Relaxed point defects in Cu2CdSnTe4 (I-42m)

Each is one defect in a periodic cell, named by the atoms that it adds and removes. Nearby atoms may have rearranged, and its site needn't be the most stable one. Unless it was free, the lattice is the bulk crystal's, which may come from another functional.

Ni in place of one Cu atom (Cd6Cu11NiSn6Te24, charge +1, atomic moments summing to 1.7 μB), relaxed in r2SCAN+rVV10:
48
Lattice="3.1077 -9.323 -6.1518 3.1077 9.323 -6.1518 9.323 -3.1077 6.1518" pbc="T T T"
Cu 6.217 -3.113 -9.224
Te 7.742 -4.689 -7.882
Te 4.669 -1.581 -7.881
Te 10.872 -1.542 -7.905
Te 7.726 1.599 -7.93
Te 4.714 4.638 -7.938
Sn 6.192 0.008 -6.162
Sn 6.206 -6.232 -6.138
Cd 9.32 -3.118 -6.149
Te 7.769 -7.75 -4.402
Te 10.901 -4.678 -4.409
Te 13.962 -1.56 -4.4
Te 7.752 -1.527 -4.424
Te 4.671 1.547 -4.403
Te 10.873 1.544 -4.41
Te 7.736 4.676 -4.398
Te 4.679 7.752 -4.388
Te 4.674 -4.671 -4.338
Cu 6.207 -9.292 -3.078
Ni 3.08 -6.228 -3.145
Cu 9.342 -6.219 -3.074
Cu 6.24 -3.095 -3.065
Cu 12.441 -3.136 -3.056
Cu 3.113 -0.002 -3.071
Cu 9.323 -0.012 -3.079
Cu 6.213 3.102 -3.064
Cu 12.442 3.088 -3.079
Cu 9.315 6.213 -3.084
Te 7.8 -4.647 -1.757
Te 10.864 -1.584 -1.757
Te 7.78 1.555 -1.757
Te 10.88 -7.796 -1.742
Te 4.658 -1.561 -1.741
Te 1.569 1.563 -1.748
Te 10.869 4.639 -1.75
Sn 9.302 -9.31 -0.008
Cd 6.217 -6.186 -0.002
Cd 12.405 -6.222 0.033
Sn 3.112 -3.097 -0.007
Sn 9.313 -3.098 0.003
Cd 0.02 -0.021 -0.004
Cd 6.225 0.001 0.005
Cd 12.426 -0.015 -0.008
Sn 9.313 3.097 -0.008
Te 10.877 1.572 1.729
Te 10.852 -4.633 1.758
Te 7.788 -1.558 1.758
Cu 9.346 0.005 3.073

Ni in place of one Cu atom (Cd6Cu11NiSn6Te24, atomic moments summing to 0.9 μB), relaxed in r2SCAN+rVV10:
48
Lattice="3.1077 -9.323 -6.1518 3.1077 9.323 -6.1518 9.323 -3.1077 6.1518" pbc="T T T"
Cu 6.215 -3.106 -9.224
Te 7.77 -4.686 -7.921
Te 4.675 -1.555 -7.884
Te 10.857 -1.518 -7.924
Te 7.698 1.617 -7.913
Te 4.721 4.582 -7.926
Sn 6.202 -6.189 -6.17
Cd 9.321 -3.111 -6.165
Sn 6.214 0.002 -6.151
Sn 6.191 6.206 -6.154
Cd 3.115 -3.113 -6.122
Cd 15.524 -3.093 -6.137
Cd 3.105 3.101 -6.146
Te 7.749 -7.731 -4.423
Te 4.674 -4.689 -4.362
Te 10.901 -4.664 -4.412
Te 7.755 -1.549 -4.411
Te 13.97 -1.52 -4.37
Te 4.675 1.533 -4.4
Te 10.886 1.528 -4.416
Te 7.757 4.681 -4.412
Te 4.672 7.767 -4.399
Cu 6.183 -9.265 -3.079
Ni 3.106 -6.219 -3.145
Cu 9.335 -6.217 -3.09
Cu 6.226 -3.115 -3.066
Cu 12.442 -3.114 -3.064
Cu 3.111 -0.01 -3.068
Cu 9.325 -0.018 -3.078
Cu 6.236 3.095 -3.089
Cu 12.457 3.059 -3.068
Cu 9.315 6.215 -3.066
Te 7.798 -4.653 -1.751
Te 7.782 1.549 -1.751
Te 10.874 -7.777 -1.741
Te 4.647 -1.582 -1.735
Te 10.862 -1.586 -1.738
Te 1.57 1.557 -1.743
Te 10.879 4.626 -1.75
Sn 9.324 -9.332 -0.015
Cd 6.221 -6.209 -0.003
Sn 9.309 -3.105 0.013
Cd 6.207 -0.003 0.006
Sn 9.315 3.096 -0.004
Te 10.867 1.57 1.745
Te 10.854 -4.647 1.759
Te 7.78 -1.557 1.763
Cu 9.336 0.001 3.089

Ni in place of one Cu atom (Cd6Cu11NiSn6Te24, charge +2, atomic moments summing to 0.9 μB), loosely relaxed in r2SCAN+rVV10:
48
Lattice="3.1077 -9.323 -6.1518 3.1077 9.323 -6.1518 9.323 -3.1077 6.1518" pbc="T T T"
Cu 6.219 -3.113 -9.228
Te 7.746 -4.686 -7.879
Te 4.665 -1.587 -7.88
Te 10.866 -1.543 -7.904
Te 7.726 1.608 -7.93
Te 4.716 4.633 -7.942
Sn 6.193 0.011 -6.172
Sn 12.408 0.009 -6.163
Sn 6.205 -6.233 -6.14
Cd 9.324 -3.117 -6.141
Cd 3.126 9.3 -6.149
Te 7.766 -7.751 -4.399
Te 10.902 -4.683 -4.403
Te 13.961 -1.558 -4.397
Te 7.747 -1.526 -4.423
Te 4.673 1.544 -4.4
Te 10.876 1.544 -4.408
Te 7.737 4.678 -4.394
Te 4.68 7.749 -4.385
Te 4.676 -4.675 -4.335
Ni 3.081 -6.229 -3.15
Cu 6.205 -9.291 -3.082
Cu 9.341 -6.221 -3.076
Cu 6.238 -3.093 -3.071
Cu 12.442 -3.134 -3.06
Cu 3.111 0 -3.078
Cu 9.322 -0.008 -3.088
Cu 6.213 3.104 -3.07
Te 7.794 -4.651 -1.756
Te 10.866 -1.576 -1.756
Te 7.776 1.552 -1.756
Te 10.883 -7.795 -1.739
Te 4.659 -1.556 -1.739
Te 1.561 1.558 -1.747
Te 10.871 4.641 -1.748
Cd 6.218 -6.186 0.005
Cd 12.407 -6.224 0.041
Sn 3.111 -3.099 -0.011
Sn 9.316 -3.098 -0.002
Cd 6.227 0.001 0.013
Cd 12.431 -0.013 -0.005
Sn 9.315 3.1 -0.014
Te 10.877 1.571 1.731
Te 10.849 -4.634 1.761
Te 7.79 -1.562 1.763
Cu 9.335 -6.235 3.069
Cu 6.207 -3.108 3.066
Cu 9.347 0.007 3.067

Ni in place of one Cu atom (Cd16Cu31NiSn16Te64, charge -1), relaxed in r2SCAN+rVV10:
128
Lattice="0 -12.4307 -12.3037 -12.4307 0 -12.3037 12.4307 0 -12.3037" pbc="T T T"
Cu -3.08 -12.417 -33.84
Cu 3.084 -12.405 -33.82
Te 1.5 -10.814 -32.582
Sn 0.055 -12.406 -30.778
Cd 3.074 -9.344 -30.773
Te -1.538 -10.9 -29.029
Te 4.661 -10.891 -29.017
Te 1.533 -7.746 -29.026
Cu -3.105 -12.427 -27.686
Cu -6.199 -9.326 -27.692
Cu 0.001 -9.327 -27.701
Cu -3.106 -6.219 -27.68
Cu 3.102 -6.219 -27.69
Te -4.647 -10.868 -26.351
Te 1.564 -10.868 -26.361
Te 7.765 -10.87 -26.361
Te -1.56 -7.789 -26.359
Te 4.649 -7.781 -26.357
Te 1.567 -4.652 -26.355
Cd -6.232 -12.414 -24.594
Cd 12.415 -12.394 -24.573
Sn 9.348 -9.377 -24.585
Sn -3.108 -9.318 -24.607
Sn 3.107 -9.328 -24.613
Cd -0.004 -6.214 -24.607
Cd 6.222 -6.226 -24.596
Sn 3.099 -3.105 -24.599
Te -1.569 -10.864 -22.857
Te 4.649 -10.862 -22.858
Te -7.804 -10.849 -22.87
Te -4.651 -7.785 -22.853
Te 1.569 -7.784 -22.863
Te 7.795 -7.792 -22.869
Te -1.568 -4.646 -22.864
Te 4.653 -4.648 -22.859
Te 10.93 -10.826 -22.772
Te 1.563 -1.562 -22.849
Cu -6.225 -9.33 -21.532
Cu 0.006 -9.326 -21.529
Cu 6.222 -9.323 -21.533
Cu -9.332 -6.235 -21.534
Cu -3.105 -6.214 -21.53
Cu 3.113 -6.222 -21.531
Cu 9.342 -6.237 -21.519
Cu -6.207 -3.108 -21.532
Cu -0.005 -3.106 -21.525
Cu 6.216 -3.107 -21.519
Te 10.931 -7.831 -20.282
Te -4.674 -10.892 -20.199
Te 1.546 -10.892 -20.196
Te 7.766 -10.891 -20.209
Te -7.762 -7.764 -20.201
Te -1.539 -7.759 -20.198
Te 4.678 -7.763 -20.197
Te -4.668 -4.673 -20.195
Te 1.545 -4.676 -20.205
Te 7.768 -4.684 -20.204
Te -1.531 -1.536 -20.184
Te 4.663 -1.53 -20.206
Sn -0.008 -12.428 -18.451
Sn 6.217 -12.422 -18.459
Cd 9.355 -9.305 -18.479
Sn -6.218 -6.222 -18.458
Sn 0.005 -6.215 -18.451
Sn 6.219 -6.213 -18.454
Sn 12.372 -6.239 -18.475
Cd 3.106 -3.101 -18.451
Sn 6.21 -0.001 -18.452
Cd -3.11 -9.327 -18.447
Cd 3.107 -9.318 -18.441
Cd -3.1 -3.098 -18.447
Cd 9.32 -3.116 -18.444
Te -1.541 -10.887 -16.697
Te 4.674 -10.892 -16.7
Te -4.674 -7.756 -16.703
Te 1.54 -7.755 -16.695
Te 7.77 -7.758 -16.718
Te -7.756 -4.677 -16.708
Te -1.543 -4.681 -16.702
Te 4.674 -4.671 -16.715
Te 10.888 -4.661 -16.689
Te 1.542 -1.556 -16.693
Te -4.68 -1.537 -16.704
Te 7.755 -1.543 -16.709
Cu -6.22 -9.325 -15.388
Cu 0.002 -9.326 -15.358
Cu -3.105 -6.226 -15.368
Cu 3.115 -6.212 -15.375
Cu -12.425 -3.096 -15.368
Cu -6.218 -3.111 -15.377
Cu 0.004 -3.122 -15.368
Cu 6.215 -3.112 -15.377
Cu -9.324 -0.001 -15.369
Cu 3.109 -0.012 -15.375
Cu 9.32 0 -15.374
Te 4.672 -7.778 -14.063
Te -1.563 -1.566 -14.054
Te 1.577 -10.862 -14.031
Te -1.569 -7.789 -14.029
Te 1.564 -4.666 -14.032
Te 7.78 -4.655 -14.046
Te -4.648 -4.65 -14.048
Te -7.781 -1.57 -14.044
Te 4.655 -1.57 -14.042
Te 10.872 -1.552 -14.036
Sn 3.079 -9.26 -12.285
Cd 0.013 -6.248 -12.265
Cd 6.208 -6.215 -12.298
Sn -3.104 -3.106 -12.3
Sn 3.108 -3.113 -12.3
Sn 9.321 -3.102 -12.307
Cd 0.002 -0.002 -12.3
Cd 6.221 -0.001 -12.297
Te -4.657 -1.566 -10.559
Te 1.565 -1.571 -10.554
Te 7.794 -1.559 -10.551
Te 1.503 -7.815 -10.467
Te -1.57 -4.651 -10.548
Te 4.645 -4.653 -10.548
Ni 0 -9.322 -9.237
Cu 0.003 -3.119 -9.218
Cu -3.109 -0.009 -9.226
Cu 3.111 -0.003 -9.226
Te 1.537 -4.69 -7.884
Te -1.542 -1.549 -7.895
Te 4.675 -1.547 -7.894
Cd 3.094 -3.116 -6.15
Te 1.542 -1.535 -4.402

One interstitial H atom (Cd6Cu12HSn6Te24, charge +1), loosely relaxed in r2SCAN+rVV10:
49
Lattice="3.1077 -9.323 -6.1518 3.1077 9.323 -6.1518 9.323 -3.1077 6.1518" pbc="T T T"
Cu 6.24 -3.137 -9.236
H 6.878 2.329 -8.582
Te 7.759 -4.693 -7.89
Te 4.68 -1.57 -7.94
Te 10.909 -1.584 -7.898
Te 4.643 4.678 -7.847
Te 8.015 1.321 -7.667
Sn 6.195 -6.236 -6.176
Cd 9.304 -3.114 -6.146
Sn 6.097 -0.078 -6.068
Te 13.928 -1.563 -4.46
Te 7.758 -7.734 -4.415
Te 10.895 -4.658 -4.402
Te 4.736 -4.599 -4.443
Te 7.768 -1.531 -4.385
Te 10.912 1.55 -4.374
Te 4.669 1.584 -4.374
Te 7.724 4.711 -4.372
Te 4.66 7.753 -4.423
Cu 2.857 -5.917 -3.441
Cu 6.299 -9.405 -3.151
Cu 9.355 -6.234 -3.088
Cu 3.115 -0.012 -3.104
Cu 9.348 -0.009 -3.072
Cu 6.262 -3.089 -3.017
Cu 12.446 -3.118 -3.049
Cu 6.243 3.102 -3.032
Te 10.88 -7.81 -1.768
Te 7.816 -4.663 -1.76
Te 4.657 -1.558 -1.757
Te 1.571 1.542 -1.775
Te 10.869 4.629 -1.752
Te 10.873 -1.582 -1.746
Te 7.8 1.551 -1.75
Sn 9.288 -9.29 -0.027
Cd 12.39 -6.196 -0.026
Sn 3.118 -3.078 -0.009
Sn 9.311 -3.092 0.002
Cd 6.21 0.012 -0.004
Cd 12.372 -0.006 0.029
Sn 9.307 3.12 -0.002
Cd 6.304 -6.067 0.117
Te 10.855 -4.638 1.738
Te 7.782 -1.554 1.742
Te 10.843 1.59 1.755
Cu 9.353 -6.209 3.097
Cu 6.253 -3.121 3.065
Cu 9.352 -0.021 3.073
Cd 9.325 -3.111 6.119

One interstitial H atom (Cd6Cu12HSn6Te24, charge -1), loosely relaxed in r2SCAN+rVV10:
49
Lattice="3.1077 -9.323 -6.1518 3.1077 9.323 -6.1518 9.323 -3.1077 6.1518" pbc="T T T"
Cu 6.36 -3.022 -9.253
Te 4.326 4.294 -8.216
Te 7.788 1.56 -7.964
Te 7.838 -4.662 -7.925
Te 4.742 -1.518 -7.911
Te 10.959 -1.524 -7.94
Sn 6.078 6.046 -6.308
Sn 6.259 -6.151 -6.157
Cd 9.369 -3.052 -6.182
Sn 6.265 0.051 -6.176
Cd 3.151 -3.053 -6.149
Cd 3.072 3.069 -6.014
Te 14.059 -1.639 -4.58
Te 10.812 1.602 -4.544
Te 7.815 -7.691 -4.42
Te 4.709 -4.628 -4.39
Te 10.944 -4.628 -4.434
Te 7.797 -1.507 -4.426
Te 4.776 1.567 -4.376
Te 7.806 4.781 -4.412
Te 4.825 7.802 -4.443
Cu 3.158 -6.286 -3.232
Cu 6.322 -9.279 -3.076
Cu 9.386 -6.173 -3.102
Cu 12.513 -3.087 -3.103
Cu 3.231 -0.005 -3.058
Cu 9.384 0.018 -3.098
Cu 6.359 3.135 -3.079
Cu 6.252 -3.047 -3.049
H 12.585 0.093 -2.905
Te 7.813 -4.629 -1.78
Te 1.671 1.597 -1.776
Te 10.932 4.641 -1.796
Te 10.909 -7.745 -1.741
Te 4.702 -1.559 -1.665
Te 10.895 -1.587 -1.737
Te 7.852 1.562 -1.728
Cd 6.124 -6.108 -0.061
Cd 0.153 -0.083 -0.084
Sn 9.344 -9.301 -0.015
Sn 9.338 -3.105 -0.004
Cd 6.256 0.01 0.022
Sn 9.38 3.145 -0.02
Te 10.92 -4.606 1.77
Te 7.887 -1.505 1.768
Te 10.922 1.669 1.793
Cu 9.304 -6.201 2.947
Cu 6.313 -3.067 3.051
Cu 9.423 0.062 3.13

One interstitial Mg atom (Cd6Cu12MgSn6Te24), relaxed in r2SCAN+rVV10:
49
Lattice="3.1077 -9.323 -6.1518 3.1077 9.323 -6.1518 9.323 -3.1077 6.1518" pbc="T T T"
Cd 6.214 -0.012 -12.2
Cu 6.236 -3.172 -9.218
Cu 6.194 3.074 -9.186
Cu 9.323 -0.052 -9.145
Te 4.748 -1.518 -7.967
Te 7.778 -4.68 -7.853
Te 7.769 1.53 -7.861
Te 4.629 4.614 -7.867
Te 10.851 -1.612 -7.824
Sn 6.185 -6.259 -6.219
Cd 3.286 -3.117 -6.242
Sn 12.339 -0.06 -6.065
Sn 6.201 0.006 -6.115
Cd 9.288 3.101 -6.074
Sn 6.184 6.155 -6.136
Cd 9.261 -3.163 -6.025
Te 7.738 -7.836 -4.429
Te 4.665 -4.751 -4.426
Te 4.704 1.587 -4.363
Te 4.692 7.718 -4.368
Te 10.836 -4.729 -4.32
Te 13.927 -1.572 -4.344
Te 7.747 -1.503 -4.341
Te 10.878 1.559 -4.324
Te 7.756 4.689 -4.338
Cu 3.059 0.035 -3.167
Cu 6.212 -3.162 -3.126
Cu 9.264 -6.293 -2.991
Cu 12.381 -3.142 -3.016
Cu 9.287 0.034 -2.962
Cu 6.257 3.095 -2.965
Te 4.5 -1.693 -1.893
Te 1.505 1.497 -1.762
Te 7.706 -4.686 -1.718
Te 10.846 -1.571 -1.722
Te 10.839 -7.831 -1.627
Te 7.815 1.62 -1.562
Sn 9.692 3.595 -0.273
Cd 5.988 -0.113 -0.246
Sn 9.307 -3.13 -0.027
Cd 12.365 -0.026 0.072
Mg 7.827 1.646 1.445
Te 10.993 -4.687 1.564
Te 7.685 -1.45 1.605
Te 10.806 1.592 1.749
Cu 9.485 -6.25 2.958
Cu 6.194 -3.019 3.051
Cu 9.281 -0.014 3.092
Te 8.243 -4.245 3.94

One interstitial Mg atom (Cd6Cu12MgSn6Te24, charge +1, atomic moments summing to 0.7 μB), relaxed in r2SCAN+rVV10:
49
Lattice="3.1077 -9.323 -6.1518 3.1077 9.323 -6.1518 9.323 -3.1077 6.1518" pbc="T T T"
Cu 6.228 -3.131 -9.218
Cu 9.307 -0.067 -9.172
Cu 6.191 3.049 -9.211
Te 7.791 -4.66 -7.89
Te 10.858 -1.612 -7.87
Te 4.724 -1.528 -7.926
Te 7.768 1.522 -7.889
Te 4.646 4.613 -7.9
Cd 3.143 -9.286 -6.152
Sn 6.225 -6.187 -6.193
Cd 3.239 -3.077 -6.164
Cd 9.265 -3.122 -6.062
Sn 12.332 -0.083 -6.079
Sn 6.214 0.012 -6.127
Cd 9.296 3.089 -6.117
Sn 6.169 6.153 -6.145
Te 7.726 -7.827 -4.427
Te 4.663 -4.741 -4.405
Te 13.944 -1.595 -4.389
Te 4.726 1.591 -4.376
Te 10.875 1.551 -4.36
Te 7.76 4.677 -4.378
Te 4.664 7.742 -4.414
Te 10.833 -4.705 -4.324
Te 7.754 -1.491 -4.349
Cu 6.223 -3.15 -3.138
Cu 3.101 0.049 -3.147
Cu 9.262 -6.293 -2.992
Cu 12.406 -3.136 -3.021
Cu 9.296 0.05 -2.977
Cu 6.276 3.098 -2.98
Te 11.161 4.878 -2.079
Te 4.523 -1.691 -1.878
Te 1.588 1.58 -1.771
Te 7.725 -4.668 -1.735
Te 10.865 -1.551 -1.745
Te 10.841 -7.813 -1.599
Te 7.819 1.615 -1.552
Cd 5.998 -0.155 -0.187
Sn 9.331 -3.112 -0.059
Sn 9.595 3.486 -0.145
Cd 12.403 -0.023 0.045
Mg 7.765 1.582 1.514
Te 10.935 -4.629 1.643
Te 7.74 -1.499 1.655
Te 10.825 1.595 1.745
Cu 9.461 -6.257 2.963
Cu 6.199 -3.05 3.032
Cu 9.289 0.008 3.114

One interstitial Mg atom (Cd16Cu32MgSn16Te64, charge +2), relaxed in r2SCAN+rVV10:
129
Lattice="0 -12.4307 -12.3037 -12.4307 0 -12.3037 12.4307 0 -12.3037" pbc="T T T"
Cu 3.106 -12.42 -33.814
Cu -0.005 -9.32 -33.811
Te 1.513 -10.909 -32.49
Sn -0.005 -6.238 -30.771
Sn -6.197 -12.41 -30.749
Cd 2.975 -9.429 -30.636
Te -1.55 -10.88 -29.006
Te 4.678 -10.896 -28.973
Te 1.514 -7.729 -28.968
Cu -3.108 -12.428 -27.68
Cu -0.015 -9.327 -27.664
Cu 6.214 -9.318 -27.659
Cu 3.105 -6.207 -27.655
Te -4.668 -10.867 -26.369
Te 7.782 -10.868 -26.353
Te 1.556 -4.638 -26.351
Te 1.556 -10.869 -26.345
Te -1.576 -7.774 -26.344
Te 4.645 -7.779 -26.344
Cd -0.009 -12.423 -24.587
Cd 6.205 -12.413 -24.597
Sn -3.102 -9.359 -24.639
Sn 3.096 -9.321 -24.605
Sn 9.31 -9.316 -24.605
Cd 0.004 -6.211 -24.596
Cd 6.208 -6.209 -24.596
Sn 3.103 -3.104 -24.604
Mg -7.716 -7.686 -22.996
Te 4.642 -10.852 -22.859
Te -7.818 -10.828 -22.881
Te 10.871 -10.848 -22.864
Te 1.566 -7.776 -22.859
Te 7.774 -7.781 -22.855
Te -4.647 -7.735 -22.866
Te -1.566 -4.636 -22.859
Te 4.639 -4.642 -22.854
Te 1.573 -1.543 -22.865
Te -1.577 -10.841 -22.839
Cu 3.11 -12.417 -21.532
Cu 9.328 -12.424 -21.533
Cu -6.233 -9.283 -21.474
Cu 0.01 -9.315 -21.53
Cu 6.208 -9.321 -21.529
Cu -9.297 -6.213 -21.455
Cu -3.082 -6.19 -21.495
Cu 3.107 -6.217 -21.531
Cu 9.311 -6.212 -21.534
Cu -6.198 -3.079 -21.491
Cu 0.006 -3.093 -21.533
Cu 6.212 -3.112 -21.531
Te -4.687 -10.888 -20.225
Te 1.545 -10.883 -20.209
Te 7.76 -10.883 -20.211
Te -1.519 -7.751 -20.192
Te 4.671 -7.755 -20.206
Te 10.867 -7.758 -20.206
Te -4.657 -4.653 -20.195
Te 1.546 -4.666 -20.214
Te 7.749 -4.677 -20.202
Te 4.666 -1.55 -20.21
Te -1.551 -1.545 -20.209
Te -7.791 -7.779 -20.021
Sn -6.256 -12.409 -18.473
Sn -0.01 -12.423 -18.478
Cd -3.131 -9.29 -18.477
Cd 3.106 -9.314 -18.458
Sn 6.203 -6.213 -18.455
Cd -9.303 -3.116 -18.469
Cd 9.301 -9.321 -18.44
Sn 0.009 -6.184 -18.448
Sn -6.154 -6.141 -18.385
Cd -3.095 -3.081 -18.426
Cd 3.097 -3.11 -18.444
Sn -0.034 -0.019 -18.439
Te -1.585 -10.894 -16.75
Te 4.671 -10.874 -16.704
Te -4.671 -7.762 -16.682
Te 7.726 -7.755 -16.693
Te 1.547 -7.748 -16.705
Te -7.774 -4.661 -16.681
Te -1.55 -4.674 -16.693
Te 4.659 -4.69 -16.697
Te 10.906 -4.67 -16.742
Te -4.684 -1.536 -16.691
Te 1.538 -1.537 -16.702
Te 7.741 -1.504 -16.747
Cu -3.121 -12.427 -15.389
Cu -0.052 -9.31 -15.449
Cu -3.103 -6.221 -15.36
Cu 9.357 -6.235 -15.433
Cu -6.22 -3.101 -15.362
Cu -0.009 -3.099 -15.379
Cu 6.189 -3.066 -15.438
Cu 3.099 -0.008 -15.36
Cu 6.177 -9.295 -15.329
Cu 3.123 -6.242 -15.331
Te 1.453 -10.975 -14.217
Te 7.872 -4.549 -14.185
Te 1.551 -4.659 -14.066
Te 10.859 -1.565 -14.079
Te -1.555 -7.788 -14.039
Te -4.653 -4.651 -14.049
Te -7.788 -1.554 -14.041
Te -1.563 -1.556 -14.042
Te 4.652 -1.572 -14.041
Te 4.631 -7.788 -13.896
Sn 2.91 -9.502 -12.422
Cd 6.426 -5.985 -12.401
Cd -0.032 -6.177 -12.304
Sn -3.116 -3.101 -12.311
Sn 3.053 -3.085 -12.336
Sn 9.344 -3.073 -12.298
Cd -6.191 -0.015 -12.308
Cd 12.385 -0.03 -12.293
Te 1.584 -7.805 -10.574
Te 4.676 -4.631 -10.558
Te -4.656 -1.57 -10.552
Te 7.778 -1.558 -10.556
Te -1.585 -4.639 -10.549
Te 1.57 -1.564 -10.534
Cu -0.015 -3.103 -9.237
Cu -3.114 0 -9.242
Te 1.525 -4.675 -7.911
Te -1.551 -1.537 -7.91
Te 4.672 -1.515 -7.885
Cd -3.122 -3.102 -6.162
Te 1.521 -1.566 -4.445
Cu -0.001 -3.112 -3.086
Cu 3.119 -0.049 -3.143

One interstitial C atom (CCd6Cu12Sn6Te24, charge +2), loosely relaxed in r2SCAN+rVV10:
49
Lattice="3.1077 -9.323 -6.1518 3.1077 9.323 -6.1518 9.323 -3.1077 6.1518" pbc="T T T"
Cu 6.283 -3.101 -9.261
Cu 6.154 3.089 -9.194
Te 10.836 -1.585 -7.989
Te 7.78 -4.696 -7.946
Te 4.768 -1.531 -7.918
Te 7.766 1.548 -7.934
Te 4.641 4.677 -7.896
Sn 6.128 -6.134 -6.231
Cd 9.266 -3.115 -6.173
Cd 3.144 3.046 -6.166
Sn 6.264 0.037 -6.148
Sn 12.222 -0.192 -6.038
Cd 3.383 -2.789 -5.905
Te 7.644 -7.787 -4.567
Te 7.771 4.672 -4.478
Te 4.664 7.778 -4.495
Te 10.956 -4.652 -4.448
Te 13.962 -1.584 -4.388
Te 7.762 -1.546 -4.402
Te 4.705 1.543 -4.395
Te 10.855 1.577 -4.41
Te 4.652 -4.705 -4.349
C 10.79 -7.915 -3.472
Cu 9.545 -6.502 -3.298
Cu 6.185 -9.325 -3.123
Cu 6.263 -3.163 -3.072
Cu 9.342 -0.011 -3.096
Cu 3.06 0.066 -3.079
Cu 6.273 3.109 -3.106
Cu 12.431 3.093 -3.089
Cu 12.455 -3.152 -3.022
Te 7.914 -4.771 -1.892
Te 1.452 1.695 -1.863
Te 4.629 -1.583 -1.818
Te 10.883 -1.573 -1.769
Te 7.808 1.558 -1.783
Te 10.867 4.652 -1.796
Te 10.908 -7.73 -1.288
Cd 6.243 -6.18 -0.09
Sn 9.325 -3.144 -0.092
Cd 6.198 -0.003 -0.096
Sn 9.344 3.11 -0.072
Sn 3.11 -3.104 -0.045
Te 7.727 -1.6 1.66
Te 10.929 1.623 1.684
Te 10.804 -4.591 1.773
Cu 9.148 0.246 2.94
Cu 6.199 -3.125 3.03
Cd 9.313 -3.073 6.079

One interstitial C atom (CCd6Cu12Sn6Te24, atomic moments summing to 1.3 μB), loosely relaxed in r2SCAN+rVV10:
49
Lattice="3.1077 -9.323 -6.1518 3.1077 9.323 -6.1518 9.323 -3.1077 6.1518" pbc="T T T"
Cu 6.477 -2.97 -9.034
Te 4.728 4.674 -8.014
Te 4.675 -1.567 -7.92
Te 10.923 -1.543 -7.921
Te 7.759 1.504 -7.92
Te 7.926 -4.684 -7.78
Cd 3.282 2.917 -6.419
Sn 6.176 -6.222 -6.243
Sn 6.236 -0.058 -6.167
Sn 6.174 6.204 -6.172
Cd 9.413 -3.026 -6.09
Cd 9.265 3.086 -6.133
Te 7.739 -7.73 -4.473
Te 4.666 -4.685 -4.467
Te 4.629 1.431 -4.467
Te 4.71 7.848 -4.451
Te 7.73 -1.58 -4.399
Te 13.935 -1.542 -4.431
Te 10.845 1.525 -4.396
Te 7.699 4.666 -4.406
Te 10.832 -4.65 -4.347
Te 2.323 4.519 -4.299
Cu 6.114 3.074 -3.193
Cu 6.279 -9.303 -3.093
Cu 3.141 -6.265 -3.149
Cu 9.227 -6.18 -3.069
Cu 6.139 -3.099 -3.08
Cu 12.44 -3.12 -3.08
Cu 2.956 0.014 -3.083
Cu 9.262 -0.005 -3.089
Cu 12.369 3.089 -3.059
Cu 9.315 6.082 -2.987
Te 10.811 -7.763 -1.814
Te 4.547 -1.556 -1.788
Te 10.788 -1.615 -1.798
Te 7.623 1.513 -1.848
Te 1.403 1.638 -1.842
Te 7.675 -4.653 -1.74
Te 10.768 4.47 -1.61
Cd 12.357 6.207 -0.063
Sn 9.307 -9.287 -0.017
Cd 12.386 -6.23 -0.038
Sn 9.26 -3.142 -0.025
Cd 6.163 -0.061 -0.027
Sn 9.014 2.963 0.048
C 9.65 1.484 1.406
Te 10.785 -4.685 1.717
Te 7.684 -1.673 1.734
Cu 9.229 0.173 2.721

One interstitial C atom (CCd6Cu12Sn6Te24, charge -2), relaxed in r2SCAN+rVV10:
49
Lattice="3.1077 -9.323 -6.1518 3.1077 9.323 -6.1518 9.323 -3.1077 6.1518" pbc="T T T"
Cu 6.605 -3.342 -9.126
Cu 9.284 0.036 -9.124
Te 4.458 -1.936 -8.65
Te 4.727 4.72 -7.951
Te 10.978 -1.405 -7.839
Te 7.649 1.518 -7.814
Te 8.005 -4.773 -7.642
Sn 5.793 -0.154 -6.372
Sn 6.166 -6.251 -6.175
Cd 9.076 -2.566 -6.2
Cd 9.249 3.015 -6.065
Sn 6.225 6.198 -6.112
Cd 15.388 -3.188 -5.899
Te 4.616 -4.618 -4.523
Te 10.461 -4.252 -4.474
Te 7.671 -7.77 -4.395
Te 13.862 -1.41 -4.407
Te 7.513 -1.26 -4.352
Te 10.894 1.492 -4.4
Te 4.608 1.589 -4.414
Te 7.732 4.641 -4.324
Te 4.738 7.719 -4.319
C 12.846 -6.616 -3.88
Cu 9.232 -6.121 -3.216
Cu 12.322 -3.061 -3.202
Cu 3.104 -0.086 -3.158
Cu 3.153 -6.215 -3.12
Cu 6.215 -3.132 -3.126
Cu 9.322 0.019 -3.008
Cu 6.264 2.975 -3.012
Cu 12.358 3.111 -3.038
Cu 9.275 6.14 -2.914
Te 11.248 -7.563 -2.513
Te 7.681 -4.733 -1.727
Te 4.656 -1.61 -1.738
Te 10.835 -1.608 -1.734
Te 1.568 1.249 -1.552
Te 7.843 1.553 -1.559
Te 10.785 4.556 -1.545
Cd 12.407 -6.207 -0.268
Sn 9.579 -8.952 -0.198
Cd 12.451 0.033 -0.152
Sn 9.264 -3.174 -0.026
Cd 6.178 -0.035 0.062
Sn 9.005 3.346 0.318
Te 10.846 -4.755 1.657
Te 7.725 -1.714 1.78
Te 11.235 1.151 2.076
Cu 9.447 -0.433 3.124
